Relaxed structures from a DFT study of these cases:
- a Si dangling bond (backed by two O and one Si) with added H near the interface of SiO2 on Si(111)
- a Si dangling bond (backed by two O and one Si) near the interface of SiO2 on Si(111)

They can include metastable forms and reference structures, such as a clean host or a free molecule. Learned potentials proposed many of the starting structures, and made any amorphous part.

A periodic cell (H7O85Si182, charge -1), relaxed in r2SCAN:
274
Lattice="11.5491 0 0 0 13.3358 0 -0.2515 0.7446 30.4363" pbc="T T T"
Si 7.597 0.197 0.642
Si 9.523 3.62 0.558
Si 11.421 0.278 0.685
Si 1.936 3.447 0.734
Si 0.016 6.895 0.729
Si 3.739 6.93 0.737
Si 1.837 10.27 0.711
Si 5.595 10.331 0.69
Si 9.574 10.253 0.66
Si 3.763 0.384 0.774
Si 5.651 3.594 0.808
Si 7.6 6.848 0.84
Si 7.576 9.161 1.343
Si 7.625 2.459 1.386
Si 11.439 2.502 1.434
Si 1.832 12.515 1.426
Si 1.88 5.713 1.485
Si 9.593 5.802 1.481
Si 11.477 9.131 1.482
Si 3.738 9.151 1.516
Si 5.657 12.521 1.502
Si 9.526 12.46 1.463
Si 5.643 5.81 1.576
Si 3.799 2.494 1.747
Si 7.604 9.149 3.748
Si 7.628 2.462 3.778
Si 11.454 2.485 3.815
Si 9.572 5.797 3.839
Si 11.467 9.132 3.835
Si 1.833 12.491 3.804
Si 9.532 12.455 3.812
Si 1.859 5.766 3.85
Si 5.671 5.812 3.909
Si 3.763 9.146 3.863
Si 5.677 12.493 3.856
Si 3.776 2.479 4.038
Si 9.538 1.341 4.581
Si 7.63 4.69 4.599
Si 11.474 4.686 4.648
Si 1.841 8.008 4.609
Si 5.7 8.049 4.629
Si 9.523 8.035 4.592
Si 3.746 11.378 4.631
Si 7.604 11.351 4.596
Si 11.465 11.361 4.602
Si 1.809 1.354 4.655
Si 5.728 1.359 4.669
Si 3.765 4.71 4.724
Si 9.549 1.329 6.939
Si 1.825 1.347 7.012
Si 5.718 1.352 7.014
Si 7.629 4.703 6.964
Si 11.481 4.696 7
Si 1.854 8.024 6.966
Si 5.708 8.045 6.988
Si 9.54 8.039 6.966
Si 3.762 11.372 6.994
Si 7.619 11.35 6.96
Si 11.471 11.36 6.963
Si 3.773 4.705 7.052
Si 9.545 3.544 7.677
Si 11.474 6.931 7.748
Si 7.633 0.225 7.766
Si 11.454 0.228 7.782
Si 3.773 0.257 7.786
Si 1.843 3.576 7.785
Si 5.72 3.585 7.762
Si 3.78 6.933 7.779
Si 7.628 6.92 7.769
Si 1.837 10.242 7.753
Si 5.693 10.264 7.768
Si 9.549 10.26 7.763
Si 9.524 3.18 9.962
Si 1.843 3.59 10.131
Si 5.735 3.596 10.102
Si 3.795 6.912 10.126
Si 0.02 7.008 10.102
Si 7.594 6.997 10.137
Si 1.862 10.253 10.11
Si 5.68 10.268 10.126
Si 9.561 10.262 10.132
Si -0.076 13.532 10.14
Si 7.607 13.513 10.119
Si 3.779 0.28 10.154
H 9.545 4.702 10.53
Si -0.045 2.407 10.89
Si 7.583 2.372 10.893
Si 3.803 2.524 10.884
Si 1.876 5.804 10.916
Si 5.716 5.797 10.916
Si 3.774 9.13 10.88
Si -0.061 9.18 10.95
Si 7.621 9.201 10.925
Si 1.871 12.449 10.888
Si 5.679 12.458 10.934
Si 9.608 6.253 11.027
Si 9.53 12.464 10.96
Si -0.079 2.487 13.232
Si 3.827 2.546 13.232
Si 7.677 2.457 13.236
Si 3.773 9.154 13.222
Si 1.841 12.444 13.233
Si 1.891 5.821 13.275
Si 5.702 5.802 13.275
Si 9.6 5.886 13.309
Si -0.088 9.137 13.331
Si 7.646 9.179 13.289
Si 5.71 12.486 13.302
Si 9.51 12.476 13.337
Si 1.897 1.373 13.84
Si 7.68 4.697 13.922
Si 5.726 1.403 14.016
Si -0.037 4.702 14.019
Si 5.707 8.049 13.955
Si 3.775 11.357 14.029
Si 9.584 1.379 14.114
Si 1.88 8.04 14.056
Si -0.105 11.374 14.074
Si 3.784 4.731 14.181
Si 9.517 8.051 14.181
Si 7.594 11.359 14.199
Si 1.944 1.35 16.125
Si 7.714 4.666 16.242
Si 5.707 8.045 16.273
Si 5.73 1.415 16.359
Si -0.003 4.712 16.37
Si 1.898 8.041 16.412
Si 3.752 11.344 16.378
Si 11.391 11.369 16.433
Si 9.62 1.409 16.507
Si 3.79 4.737 16.63
Si 9.493 7.968 16.568
Si 7.562 11.336 16.627
Si 3.814 13.587 17.033
Si 5.819 3.644 17.149
Si 1.779 10.277 17.106
Si 0.083 13.627 17.068
Si 1.832 3.456 17.153
Si 9.631 3.68 17.236
Si 7.465 6.796 17.165
Si -0.022 6.929 17.175
Si 7.622 13.651 17.175
Si 3.866 7.051 17.313
Si 5.568 10.158 17.288
Si 9.511 10.182 17.337
H 3.769 13.624 18.514
O 0.552 0.461 18.656
O 1.54 3.005 18.737
O 6.927 6.469 18.721
O 1.661 10.313 18.744
O 7.437 0.55 18.804
O 6.164 3.868 18.763
O 9.744 3.906 18.883
O 4.141 7.438 18.925
O 5.249 9.851 18.907
O 9.586 9.983 18.992
Si 0.175 6.821 19.502
Si 1.206 1.643 19.551
Si 6.575 5.168 19.649
H 1.207 5.836 19.902
Si 4.54 8.724 19.864
O 10.254 6.284 20.043
O 0.605 8.283 20.123
O 7.965 11.683 20.099
Si 9.532 4.827 20.211
Si 1.617 9.56 20.162
Si 8.036 13.291 20.163
O 2.545 1.102 20.279
Si 8.905 10.402 20.393
O 9.554 13.786 20.359
O 7.938 4.9 20.477
O 3.144 9.188 20.544
O 0.136 1.927 20.726
O 5.316 5.37 20.664
O 5.536 8.484 21.146
O 7.994 9.249 21.061
O 1.107 10.64 21.243
Si 10.655 0.907 21.441
O 7.211 13.812 21.417
O 10.159 4.174 21.533
O 10.034 10.764 21.473
O 4.775 1.416 21.552
Si 3.176 1.478 21.707
O -0.119 12.922 21.949
Si 6.712 9.167 22.05
Si -0.116 11.309 22.036
O 2.717 2.973 22.147
Si 5.19 5.519 22.27
Si 6.038 0.894 22.399
O 1.38 6.808 22.593
O 6.305 10.641 22.589
O 10.026 1.789 22.656
O 6.635 6.108 22.671
O 3.936 6.449 22.744
Si 10.438 3.355 22.88
O 2.664 13.785 22.859
H 0.595 7.216 22.964
O 5.116 4.114 23.071
O 0.428 3.441 23.28
O 5.575 12.997 23.305
O 6.617 2.023 23.383
Si 1.996 3.398 23.542
O 7.093 8.421 23.459
Si 2.556 6.349 23.611
O 0.003 10.865 23.572
Si 6.041 11.576 23.877
Si 7.014 6.902 24.01
Si 5.989 3.285 24.144
O 9.68 4.023 24.126
O 2.464 4.817 24.091
Si 2.279 0.712 24.42
O 8.416 6.343 24.629
O 2.358 2.302 24.674
O 0.756 13.609 24.679
O 7.209 4.081 24.81
O 4.825 11.052 24.795
O 7.34 11.753 24.843
O 2.304 10.877 24.948
H 9.868 13.066 24.857
O 5.781 6.618 25.049
O 2.384 7.17 25.007
Si 0.721 10.592 24.979
Si 8.634 4.778 25.066
O 0.576 9.029 25.304
O 5.018 2.845 25.356
O 3.312 13.248 25.369
Si 3.552 11.66 25.586
Si 11.108 13.066 25.629
Si 1.474 7.945 26.095
O 0.028 11.564 26.07
Si 7.544 11.98 26.438
O 9.081 4.67 26.615
Si 5.721 6.262 26.636
O 7.521 13.548 26.821
Si 5.072 3.243 26.924
O 8.946 11.298 26.881
O 10.919 13.991 26.928
O 5.781 4.699 27.03
O 0.351 7.126 26.955
O 7.037 7.014 27.15
O 2.475 8.606 27.187
O 6.369 11.257 27.249
O 3.766 11.432 27.175
O 4.353 6.798 27.273
O 3.61 3.308 27.578
O 5.897 2.113 27.718
O 8.461 2.428 27.795
O 10.917 3.165 27.801
O 10.632 9.368 27.781
O 1.543 1.766 27.909
Si 9.403 3.723 27.893
Si 7.294 1.349 27.951
Si -0.057 1.666 28.036
Si 3.76 8.086 28.027
O 4.905 9.22 28.028
Si 5.027 10.828 28.001
O 9.469 7.046 28.08
Si 10.909 7.78 28.07
Si 9.31 10.268 28.075
O 8.066 9.232 28.223
Si 7.969 7.62 28.286
Si 2.668 2.625 28.69
O 9.2 4.447 29.329
O 7.311 0.72 29.434
O 9.463 11.099 29.446
O 11.057 1.078 29.474
O 0.011 7.606 29.528
O 3.364 7.688 29.526
O 5.077 11.357 29.514
O 3.498 1.567 29.605
O 1.965 3.805 29.57
O 7.271 7.219 29.668
H 1.602 10.967 29.654
H 5.23 4.36 29.762

A periodic cell (H7O85Si182, net moment 1 μB), relaxed in r2SCAN:
274
Lattice="11.5491 0 0 0 13.3358 0 -0.2515 0.7446 30.4363" pbc="T T T"
Si 7.607 0.201 0.638
Si 9.535 3.624 0.552
Si 11.432 0.284 0.682
Si 1.95 3.451 0.728
Si 0.024 6.898 0.726
Si 3.746 6.93 0.73
Si 1.845 10.276 0.703
Si 5.604 10.336 0.678
Si 9.583 10.261 0.657
Si 3.775 0.389 0.767
Si 5.667 3.598 0.804
Si 7.61 6.851 0.836
Si 7.587 9.166 1.335
Si 7.639 2.463 1.384
Si 11.452 2.509 1.431
Si 1.843 12.52 1.421
Si 1.889 5.715 1.481
Si 9.603 5.806 1.478
Si 11.485 9.136 1.476
Si 3.747 9.155 1.5
Si 5.668 12.524 1.495
Si 9.537 12.47 1.465
Si 5.653 5.814 1.571
Si 3.813 2.499 1.741
Si 7.615 9.156 3.741
Si 7.641 2.472 3.778
Si 11.466 2.495 3.811
Si 1.867 5.772 3.846
Si 9.581 5.802 3.836
Si 11.472 9.139 3.829
Si 3.77 9.155 3.844
Si 1.843 12.498 3.798
Si 5.687 12.499 3.85
Si 9.544 12.476 3.818
Si 5.681 5.818 3.905
Si 3.787 2.486 4.032
Si 9.55 1.363 4.597
Si 7.637 4.696 4.602
Si 1.849 8.017 4.596
Si 9.53 8.04 4.595
Si 5.704 8.059 4.614
Si 3.756 11.384 4.622
Si 7.615 11.36 4.593
Si 11.473 11.37 4.6
Si 1.819 1.362 4.651
Si 5.739 1.367 4.667
Si 3.773 4.717 4.722
Si 11.482 4.695 4.652
Si 1.859 8.031 6.949
Si 1.83 1.358 7.011
Si 5.726 1.362 7.013
Si 9.549 1.359 6.958
Si 3.778 4.711 7.049
Si 7.64 4.705 6.969
Si 11.48 4.703 7.005
Si 9.544 8.037 6.974
Si 5.707 8.053 6.97
Si 3.768 11.38 6.985
Si 7.626 11.357 6.959
Si 11.472 11.369 6.961
Si 1.839 10.249 7.744
Si 7.639 0.234 7.767
Si 11.453 0.241 7.782
Si 3.777 0.264 7.783
Si 1.845 3.586 7.788
Si 5.723 3.593 7.765
Si 9.549 3.573 7.758
Si -0.06 6.94 7.764
Si 3.781 6.943 7.767
Si 7.612 6.933 7.775
Si 5.697 10.269 7.765
Si 9.551 10.259 7.762
H 9.647 5.835 9.111
Si 9.544 3.533 10.108
Si 1.849 3.588 10.136
Si 5.731 3.592 10.111
Si 3.781 6.932 10.116
Si -0.007 6.966 10.128
Si 7.575 6.957 10.144
Si 1.839 10.247 10.101
Si 5.697 10.27 10.125
Si 9.554 10.262 10.132
Si 7.628 13.56 10.12
Si 11.454 13.569 10.143
Si 3.779 0.267 10.152
Si 9.556 5.818 10.751
Si 7.63 2.438 10.901
Si -0.081 2.461 10.902
Si 3.799 2.513 10.897
Si 1.879 5.808 10.928
Si 5.676 5.802 10.925
Si 3.765 9.151 10.884
Si 7.623 9.176 10.93
Si 1.843 12.458 10.888
Si 5.701 12.478 10.938
Si -0.079 9.161 10.959
Si 9.527 12.471 10.968
Si -0.077 2.478 13.243
Si 3.819 2.538 13.245
Si 7.663 2.453 13.246
Si 9.591 5.832 13.207
Si 3.766 9.152 13.225
Si 1.834 12.441 13.235
Si 1.888 5.813 13.287
Si 5.686 5.794 13.282
Si -0.091 9.136 13.334
Si 7.64 9.17 13.29
Si 5.709 12.482 13.307
Si 9.506 12.482 13.345
Si 1.89 1.365 13.859
Si 7.67 4.695 13.921
Si 5.716 1.397 14.034
Si -0.053 4.702 14.018
Si 5.697 8.043 13.96
Si 3.769 11.356 14.035
Si 9.574 1.383 14.13
Si 1.871 8.034 14.064
Si 9.516 8.009 14.122
Si -0.116 11.372 14.083
Si 3.773 4.721 14.202
Si 7.591 11.354 14.207
Si 1.932 1.343 16.143
Si 7.703 4.662 16.241
Si 5.694 8.043 16.277
Si 5.716 1.41 16.376
Si -0.018 4.716 16.371
Si 1.886 8.038 16.42
Si 3.743 11.343 16.384
Si 11.378 11.363 16.441
Si 9.607 1.408 16.524
Si 9.482 7.943 16.521
Si 3.776 4.731 16.648
Si 7.552 11.333 16.633
Si 3.801 13.582 17.049
Si 1.77 10.277 17.113
Si 0.069 13.622 17.084
Si 1.813 3.453 17.162
Si 5.81 3.641 17.16
Si 9.62 3.681 17.245
Si 7.454 6.791 17.16
Si -0.038 6.929 17.176
Si 7.609 13.647 17.191
Si 3.855 7.049 17.323
Si 5.558 10.155 17.293
Si 9.496 10.157 17.317
H 3.757 13.611 18.529
O 0.54 0.456 18.666
O 1.511 3.003 18.74
O 6.928 6.469 18.716
O 1.657 10.318 18.746
O 7.42 0.547 18.816
O 6.17 3.872 18.765
O 9.737 3.917 18.885
O 4.138 7.438 18.928
O 5.24 9.851 18.907
O 9.566 9.92 18.964
Si 0.165 6.832 19.508
Si 1.192 1.64 19.563
Si 6.575 5.173 19.655
H 1.206 5.848 19.886
Si 4.536 8.724 19.872
O 10.25 6.29 20.048
O 0.597 8.294 20.122
O 7.989 11.667 20.053
Si 9.53 4.832 20.22
Si 1.615 9.568 20.169
Si 8.032 13.273 20.166
O 2.541 1.106 20.274
Si 8.909 10.377 20.371
O 9.54 13.795 20.362
O 7.937 4.907 20.482
O 3.14 9.188 20.545
O 0.126 1.921 20.737
O 5.313 5.375 20.663
O 5.534 8.487 21.148
O 7.989 9.244 21.058
O 1.117 10.653 21.247
O 10.05 10.743 21.433
O 7.199 13.749 21.43
Si 10.638 0.906 21.453
O 4.776 1.396 21.541
O 10.163 4.175 21.534
Si 3.178 1.472 21.704
Si -0.121 11.303 22.034
O -0.144 12.916 21.959
O 2.729 2.969 22.144
Si 6.711 9.172 22.052
Si 5.189 5.521 22.272
Si 6.032 0.877 22.401
O 1.376 6.805 22.591
O 6.306 10.649 22.584
O 10.013 1.795 22.663
O 6.634 6.116 22.667
O 3.933 6.449 22.741
Si 10.444 3.357 22.884
O 2.658 13.779 22.852
H 0.588 7.202 22.968
O 5.122 4.115 23.068
O 0.436 3.425 23.271
O 5.559 12.999 23.329
O 6.621 2.021 23.361
Si 2.004 3.391 23.539
O 7.092 8.427 23.461
Si 2.554 6.345 23.609
O -0.014 10.849 23.568
Si 6.036 11.573 23.881
Si 7.015 6.907 24.009
Si 6 3.28 24.134
O 9.701 4.039 24.131
O 2.465 4.813 24.088
Si 2.279 0.706 24.415
O 8.416 6.347 24.629
O 2.368 2.296 24.671
O 0.755 13.609 24.675
O 7.223 4.074 24.795
O 4.821 11.036 24.795
O 7.338 11.748 24.843
O 2.297 10.872 24.937
H 9.865 13.072 24.861
O 5.783 6.619 25.046
O 2.382 7.166 25.005
Si 0.714 10.586 24.974
Si 8.64 4.782 25.063
O 0.571 9.024 25.306
O 5.035 2.839 25.351
O 3.31 13.237 25.363
Si 3.547 11.649 25.579
Si 11.108 13.066 25.627
Si 1.475 7.942 26.093
O 0.024 11.561 26.064
Si 7.544 11.976 26.437
O 9.08 4.672 26.615
Si 5.726 6.264 26.633
O 7.524 13.544 26.823
Si 5.085 3.244 26.916
O 8.946 11.295 26.883
O 10.928 13.987 26.931
O 5.794 4.7 27.024
O 0.354 7.124 26.958
O 7.037 7.026 27.15
O 2.477 8.603 27.185
O 6.368 11.252 27.247
O 3.761 11.422 27.17
O 4.358 6.795 27.273
O 3.623 3.31 27.573
O 5.908 2.118 27.72
O 8.474 2.424 27.797
O 10.926 3.168 27.798
O 10.636 9.369 27.788
Si 7.302 1.349 27.948
O 1.553 1.768 27.909
Si 9.411 3.723 27.887
Si -0.048 1.669 28.031
Si 3.761 8.083 28.023
O 4.904 9.218 28.041
Si 5.025 10.827 27.995
O 9.471 7.048 28.082
Si 10.912 7.781 28.068
Si 9.315 10.271 28.078
O 8.072 9.236 28.244
Si 7.972 7.623 28.286
Si 2.68 2.628 28.681
O 9.21 4.446 29.328
O 7.321 0.722 29.435
O 9.474 11.11 29.447
O 11.068 1.086 29.475
O 0.016 7.605 29.529
O 3.364 7.678 29.524
O 5.079 11.366 29.507
O 3.51 1.571 29.602
O 1.98 3.808 29.568
H 1.604 10.976 29.647
O 7.278 7.212 29.669
H 5.25 4.361 29.759

A periodic cell (H7O85Si182, charge -1), relaxed in r2SCAN:
274
Lattice="11.5491 0 0 0 13.3358 0 -0.2515 0.7446 30.4363" pbc="T T T"
Si 7.607 0.213 0.647
Si 9.534 3.635 0.556
Si 11.433 0.296 0.689
Si 1.948 3.465 0.735
Si 0.027 6.911 0.729
Si 3.748 6.944 0.74
Si 1.857 10.293 0.699
Si 5.604 10.347 0.684
Si 9.584 10.273 0.66
Si 3.776 0.404 0.776
Si 5.665 3.613 0.813
Si 7.609 6.865 0.841
Si 7.586 9.181 1.339
Si 7.638 2.475 1.392
Si 11.451 2.52 1.437
Si 1.845 12.535 1.428
Si 1.89 5.729 1.487
Si 9.603 5.818 1.477
Si 3.75 9.167 1.514
Si 11.497 9.155 1.465
Si 5.667 12.536 1.502
Si 9.537 12.484 1.474
Si 5.654 5.829 1.583
Si 3.812 2.513 1.748
Si 7.618 9.175 3.742
Si 7.641 2.485 3.786
Si 11.468 2.506 3.817
Si 9.583 5.817 3.834
Si 11.491 9.165 3.815
Si 1.848 12.512 3.806
Si 9.547 12.492 3.829
Si 1.869 5.785 3.851
Si 5.682 5.834 3.917
Si 3.775 9.165 3.86
Si 5.688 12.511 3.857
Si 3.788 2.5 4.04
Si 9.552 1.381 4.61
Si 7.64 4.71 4.602
Si 11.484 4.707 4.646
Si 1.852 8.027 4.606
Si 5.714 8.072 4.628
Si 9.55 8.067 4.561
Si 3.759 11.395 4.631
Si 7.62 11.376 4.599
Si 11.48 11.387 4.602
Si 1.823 1.375 4.659
Si 5.739 1.377 4.674
Si 3.775 4.731 4.729
Si 9.577 8.06 6.93
Si 1.834 1.367 7.018
Si 5.723 1.365 7.02
Si 9.553 1.376 6.975
Si 7.642 4.711 6.966
Si 11.488 4.71 6.995
Si 1.862 8.032 6.963
Si 5.714 8.067 6.988
Si 3.771 11.386 6.995
Si 7.637 11.373 6.964
Si 11.48 11.383 6.963
Si 3.778 4.718 7.056
Si -0.064 6.935 7.75
Si 7.665 6.957 7.698
Si 7.643 0.247 7.772
Si 3.775 0.266 7.791
Si 11.46 0.254 7.786
Si 1.847 3.591 7.793
Si 5.723 3.599 7.761
Si 9.557 3.599 7.754
Si 3.795 6.948 7.773
Si 1.843 10.251 7.751
Si 5.71 10.283 7.77
Si 9.563 10.27 7.758
Si 7.973 7.162 10.001
Si -0.079 0.266 10.144
Si 5.702 3.499 10.099
Si 1.855 3.599 10.141
Si 9.549 3.596 10.102
Si -0.037 6.926 10.107
Si 3.734 6.948 10.118
Si 1.84 10.225 10.108
Si 5.717 10.279 10.125
Si 9.603 10.312 10.126
Si 7.638 13.573 10.124
Si 3.758 13.565 10.16
H 6.683 6.375 10.595
Si -0.08 2.491 10.886
Si 3.773 2.47 10.9
Si 7.654 2.453 10.891
Si 1.866 5.818 10.925
Si 9.634 5.81 10.887
Si -0.076 9.13 10.938
Si 3.79 9.159 10.883
Si 7.684 9.258 10.924
Si 1.831 12.431 10.885
Si 5.713 12.484 10.934
Si 5.342 5.561 11.049
Si 9.558 12.509 10.959
Si 7.662 2.446 13.237
Si -0.078 2.478 13.232
Si 3.812 2.531 13.247
Si 9.572 5.826 13.233
Si 3.767 9.142 13.222
Si 1.831 12.43 13.231
Si 1.874 5.809 13.286
Si 5.64 5.752 13.348
Si -0.091 9.125 13.319
Si 7.646 9.158 13.283
Si 5.709 12.475 13.301
Si 9.511 12.48 13.336
Si 1.887 1.353 13.852
Si 7.661 4.678 13.929
Si 5.699 8.027 13.94
Si 5.715 1.388 14.023
Si -0.062 4.694 14.025
Si 3.771 11.345 14.024
Si 9.577 1.377 14.117
Si 1.87 8.025 14.057
Si 9.52 8.005 14.125
Si -0.115 11.359 14.068
Si 3.734 4.701 14.239
Si 7.596 11.347 14.19
Si 1.93 1.331 16.14
Si 7.695 4.644 16.246
Si 5.694 8.025 16.263
Si 5.718 1.398 16.366
Si -0.02 4.7 16.374
Si 1.888 8.028 16.413
Si 3.744 11.331 16.372
Si 11.379 11.349 16.427
Si 9.609 1.396 16.513
Si 9.48 7.934 16.521
Si 7.553 11.32 16.616
Si 3.762 4.709 16.676
Si 3.804 13.569 17.04
Si 1.771 10.266 17.103
Si 0.068 13.607 17.077
Si 1.805 3.435 17.173
Si 5.804 3.624 17.168
Si 9.617 3.666 17.243
Si 7.453 6.777 17.155
Si -0.036 6.918 17.17
Si 7.611 13.633 17.176
Si 3.855 7.035 17.318
Si 5.559 10.141 17.277
Si 9.496 10.148 17.31
H 3.764 13.595 18.521
O 6.925 6.459 18.717
O 1.652 10.313 18.74
O 0.527 13.771 18.669
O 7.425 0.53 18.806
O 1.493 2.986 18.751
O 6.171 3.854 18.776
O 9.731 3.9 18.889
O 4.139 7.431 18.926
O 5.249 9.84 18.898
O 9.563 9.926 18.964
Si 0.167 6.823 19.498
Si 1.181 1.619 19.561
Si 6.575 5.162 19.653
H 1.207 5.841 19.888
Si 4.537 8.72 19.861
O 10.253 6.278 20.048
O 0.599 8.285 20.121
O 7.977 11.658 20.074
Si 9.529 4.822 20.216
Si 1.614 9.56 20.159
Si 8.026 13.265 20.161
O 2.531 1.087 20.274
Si 8.906 10.37 20.37
O 9.537 13.777 20.368
O 7.936 4.903 20.488
O 3.141 9.187 20.536
O 0.123 1.902 20.746
O 5.313 5.368 20.665
O 5.529 8.485 21.147
O 7.99 9.232 21.059
O 1.115 10.643 21.243
O 10.046 10.73 21.438
O 7.192 13.762 21.419
Si 10.632 0.891 21.458
O 4.768 1.398 21.541
O 10.16 4.165 21.534
Si 3.168 1.465 21.699
Si 6.709 9.166 22.048
Si -0.123 11.29 22.032
O -0.149 12.903 21.968
O 2.718 2.963 22.139
Si 5.186 5.516 22.271
Si 6.027 0.878 22.395
O 1.376 6.813 22.594
O 6.31 10.644 22.585
O 10.004 1.784 22.666
O 6.63 6.109 22.671
O 3.931 6.444 22.745
Si 10.436 3.346 22.883
O 2.656 13.774 22.853
H 0.589 7.215 22.968
O 5.114 4.111 23.071
O 0.427 3.41 23.277
O 5.558 12.993 23.317
O 6.612 2.017 23.365
Si 1.996 3.385 23.534
O 7.087 8.422 23.461
Si 2.55 6.343 23.61
O -0.012 10.837 23.567
Si 6.038 11.572 23.878
Si 7.011 6.903 24.01
Si 5.993 3.278 24.137
O 9.694 4.031 24.129
O 2.453 4.809 24.08
Si 2.281 0.704 24.415
O 8.413 6.343 24.626
O 2.37 2.294 24.668
O 0.757 13.607 24.68
O 7.219 4.071 24.795
O 4.823 11.035 24.792
O 7.336 11.756 24.843
O 2.299 10.873 24.934
H 9.868 13.074 24.866
O 2.381 7.156 25.011
Si 0.716 10.582 24.973
Si 8.637 4.779 25.063
O 5.781 6.619 25.051
O 0.577 9.021 25.306
O 5.031 2.841 25.357
O 3.314 13.237 25.362
Si 3.549 11.648 25.578
Si 11.111 13.065 25.632
Si 1.476 7.938 26.099
O 0.025 11.558 26.062
Si 7.542 11.982 26.438
O 9.079 4.675 26.613
Si 5.728 6.265 26.639
O 7.522 13.55 26.825
Si 5.083 3.246 26.923
O 8.945 11.3 26.88
O 10.935 13.985 26.937
O 5.796 4.701 27.026
O 0.35 7.127 26.961
O 7.041 7.026 27.151
O 2.48 8.6 27.186
O 6.365 11.259 27.246
O 3.76 11.423 27.168
O 4.36 6.795 27.281
O 3.62 3.319 27.576
O 5.904 2.118 27.724
O 8.469 2.43 27.789
O 10.922 3.168 27.79
O 10.633 9.375 27.787
O 1.553 1.778 27.911
Si 9.408 3.727 27.888
Si 7.3 1.353 27.953
Si -0.047 1.673 28.036
Si 3.765 8.086 28.03
O 4.908 9.221 28.031
Si 5.024 10.831 27.999
O 9.469 7.055 28.088
Si 10.91 7.787 28.074
Si 9.312 10.278 28.08
O 8.07 9.242 28.235
Si 7.97 7.63 28.291
Si 2.678 2.64 28.69
O 9.209 4.448 29.327
O 7.324 0.73 29.439
O 9.467 11.121 29.445
O 11.066 1.095 29.478
O 0.02 7.613 29.529
O 3.369 7.693 29.53
O 5.074 11.368 29.508
O 3.509 1.583 29.606
O 1.975 3.821 29.57
H 1.635 11.003 29.642
O 7.268 7.228 29.67
H 5.248 4.38 29.767
